Relaxed crystal structures

K5ScO4 (Pmmn), relaxed in r2SCAN:
{"group": "Pmmn", "origin": 2, "cell": {"a": 8.004, "b": 8.34, "c": 6.2}, "sites": [["K", "2a", 0.25, 0.25, 0.1679], ["K", "8g", 0.0147, 0.5604, 0.2605], ["Sc", "2b", 0.25, 0.75, 0.7857], ["O", "4e", 0.25, 0.546, 0.9602], ["O", "4f", 0.5372, 0.25, 0.3856]]}

Y2Sc4O9 (P-3c1), relaxed in r2SCAN:
{"group": "P-3c1", "cell": {"a": 5.476, "c": 14.529}, "sites": [["Sc", "4d", "1/3", "2/3", 0.019], ["Sc", "4d", "1/3", "2/3", 0.3097], ["Y", "4c", 0, 0, 0.1388], ["O", "6f", 0.3106, 0, 0.25], ["O", "12g", 0.0316, 0.3885, 0.9176]]}
